Relaxed point defects in MnGaCo2 (Fm-3m)

Each is one defect in a periodic cell, named by the atoms that it adds and removes. Nearby atoms may have rearranged, and its site needn't be the most stable one. Unless it was free, the lattice is the bulk crystal's, which may come from another functional.

One Co vacancy (Co31Ga16Mn16, net moment 73.7 μB), relaxed in r2SCAN:
63
Lattice="-5.6773 5.6773 -5.6773 5.6773 5.6773 -5.6773 5.6773 -5.6773 -5.6773" pbc="T T T"
Co 4.273 4.273 -15.6
Ga 2.847 2.847 -14.2
Co 4.243 1.406 -12.759
Co 1.406 4.243 -12.759
Co 4.264 4.264 -12.78
Ga 5.684 2.847 -11.363
Ga 2.847 5.684 -11.363
Mn 0.011 0.011 -11.343
Ga 2.807 0.032 -11.323
Ga 0.032 2.807 -11.323
Mn 2.828 2.828 -11.343
Mn 5.671 5.671 -11.348
Co 4.243 -1.404 -9.948
Co 4.299 1.419 -9.935
Co 7.097 1.419 -9.935
Co 9.894 1.419 -9.935
Co -1.404 4.243 -9.948
Co 4.243 4.243 -9.922
Co 1.419 4.299 -9.935
Co 1.419 7.097 -9.935
Co 1.419 9.894 -9.935
Ga 2.847 -2.845 -8.508
Ga 0.032 0.032 -8.548
Mn 2.828 0.011 -8.527
Ga 5.684 -0.008 -8.508
Mn 8.509 -0.006 -8.51
Ga -2.845 2.847 -8.508
Mn 0.011 2.828 -8.527
Ga 2.807 2.807 -8.548
Mn 5.684 2.845 -8.51
Ga -0.008 5.684 -8.508
Mn 2.845 5.684 -8.51
Ga 5.669 5.669 -8.523
Mn -0.006 8.509 -8.51
Co 4.273 -4.245 -7.082
Co 1.406 -1.404 -7.112
Co 4.264 -1.425 -7.091
Co -1.404 1.406 -7.112
Co 1.419 1.419 -7.055
Co 4.243 1.432 -7.112
Co 7.097 1.419 -7.097
Co 1.432 4.243 -7.112
Co -4.245 4.273 -7.082
Co -1.425 4.264 -7.091
Co 4.252 4.252 -7.102
Co 1.419 7.097 -7.097
Mn 2.832 -2.832 -5.684
Ga 2.847 -0.008 -5.671
Mn 5.671 0.007 -5.684
Mn -2.832 2.832 -5.684
Ga -0.008 2.847 -5.671
Mn 2.845 2.845 -5.671
Ga 5.669 2.832 -5.685
Mn 0.007 5.671 -5.684
Ga 2.832 5.669 -5.685
Co 1.419 -1.419 -4.258
Co -1.419 1.419 -4.258
Co 1.419 1.419 -4.258
Co 4.258 1.419 -4.258
Co 1.419 4.258 -4.258
Mn 2.845 -0.006 -2.845
Mn -0.006 2.845 -2.845
Co 1.419 1.419 -1.46

One Mn vacancy (Co32Ga16Mn15, net moment 75.4 μB), relaxed in r2SCAN:
63
Lattice="-5.6773 5.6773 -5.6773 5.6773 5.6773 -5.6773 5.6773 -5.6773 -5.6773" pbc="T T T"
Co 4.257 4.252 -12.772
Mn 2.842 2.84 -11.351
Ga 5.67 2.827 -11.362
Mn 5.681 0.005 -11.349
Ga 2.85 5.669 -11.347
Co 1.399 1.374 -9.98
Co 1.39 -1.39 -9.934
Co 4.247 1.413 -9.941
Co 7.111 1.433 -9.921
Co 1.425 4.259 -9.934
Co 4.272 4.265 -9.922
Co 1.412 7.11 -9.949
Ga 0.002 -0.002 -8.467
Mn 2.842 0.003 -8.514
Ga 5.67 -0.008 -8.527
Mn 8.526 -0.009 -8.526
Mn 0.009 2.828 -8.526
Ga 2.836 2.836 -8.519
Mn 5.689 2.847 -8.508
Ga 0.008 5.685 -8.527
Mn 2.837 5.681 -8.519
Mn -0.003 8.513 -8.514
Co 7.068 -4.257 -7.067
Co 1.424 -1.424 -7.091
Co 4.257 -1.418 -7.102
Co 7.101 -1.414 -7.101
Co -1.433 1.433 -7.111
Co 1.425 1.42 -7.095
Co 4.272 1.432 -7.089
Co 7.105 1.373 -7.105
Co -1.373 4.25 -7.105
Co 1.414 4.253 -7.101
Co 4.257 4.287 -7.067
Co -1.432 7.083 -7.089
Co 1.418 7.098 -7.102
Mn 2.849 -2.849 -5.686
Ga 5.68 -2.79 -5.679
Mn -0.005 0.005 -5.681
Ga 2.85 0.007 -5.685
Mn 5.672 -0.004 -5.672
Mn -2.847 2.847 -5.689
Ga 0.008 2.827 -5.67
Mn 2.837 2.836 -5.673
Ga 5.724 2.847 -5.723
Ga -2.847 5.631 -5.723
Ga 2.79 5.675 -5.679
Co 4.301 -4.301 -4.301
Co 1.428 -1.428 -4.304
Co 4.264 1.43 -4.263
Co -1.432 4.265 -4.272
Co 1.418 4.252 -4.257
Co 4.303 4.279 -4.303
Co 4.244 -1.434 -4.244
Co -1.413 1.413 -4.247
Co 1.412 1.405 -4.245
Ga 2.807 -2.807 -2.806
Ga 0.046 -0.046 -2.83
Mn 2.831 -0.012 -2.83
Ga -2.836 2.836 -2.835
Mn -0.003 2.84 -2.841
Ga 2.842 2.842 -2.841
Co -1.374 1.374 -1.398
Co 0.025 -0.025 -0.025

One Ga vacancy (Co32Ga15Mn16, net moment 78.1 μB), relaxed in r2SCAN:
63
Lattice="-5.6773 5.6773 -5.6773 5.6773 5.6773 -5.6773 5.6773 -5.6773 -5.6773" pbc="T T T"
Mn 5.684 2.848 -14.188
Ga 5.675 5.677 -14.198
Co 7.094 1.424 -12.771
Co 4.261 4.261 -12.778
Co 1.466 7.089 -12.766
Co 4.248 7.095 -12.772
Mn 0.003 0 -11.352
Ga 8.511 0.002 -11.353
Mn 2.836 2.841 -11.382
Ga 5.678 2.844 -11.356
Mn 5.677 5.675 -11.352
Ga 0.013 2.828 -11.341
Mn 8.507 2.833 -11.348
Ga 2.849 5.664 -11.341
Co 1.4 7.112 -9.954
Co 4.269 -1.407 -9.923
Co 7.095 -1.418 -9.933
Co 7.084 1.409 -9.923
Co 9.93 1.417 -9.938
Co 1.453 1.453 -9.901
Co 4.221 1.457 -9.918
Co 1.465 4.212 -9.889
Co 4.224 4.224 -9.901
Co -1.411 7.089 -9.888
Co 1.418 9.934 -9.936
Ga 8.508 -2.831 -8.512
Mn 2.862 0.015 -8.492
Ga 5.646 0.032 -8.493
Mn 8.521 -0.006 -8.525
Mn -0.028 2.841 -8.518
Co 2.861 2.816 -8.493
Mn 5.663 2.815 -8.492
Ga 0.013 5.664 -8.505
Mn 2.836 5.705 -8.518
Ga 2.831 8.513 -8.523
Co 4.26 -4.248 -7.095
Co 4.266 -1.466 -7.088
Co 1.431 -1.407 -7.085
Co 7.078 -1.4 -7.112
Co 1.437 1.457 -7.134
Co 1.453 4.224 -7.13
Co 4.221 4.241 -7.134
Co 7.084 4.246 -7.085
Co -1.424 4.261 -7.094
Co -1.418 7.095 -7.106
Ga 2.861 0.032 -5.708
Mn 5.676 0.001 -5.678
Mn -2.833 2.848 -5.67
Ga -0.002 2.844 -5.676
Mn 2.862 2.815 -5.691
Ga 5.646 2.816 -5.708
Ga -2.843 5.677 -5.679
Mn 0.003 5.675 -5.677
Co 1.421 -1.418 -4.259
Co 4.242 -1.4 -4.277
Co -1.417 1.424 -4.261
Co 1.431 1.409 -4.27
Co 4.269 4.246 -4.27
Ga 2.842 -2.831 -2.846
Ga 0.001 0.002 -2.843
Mn 2.829 -0.006 -2.833
Mn 0.007 2.833 -2.848
Co 1.416 1.417 -1.424
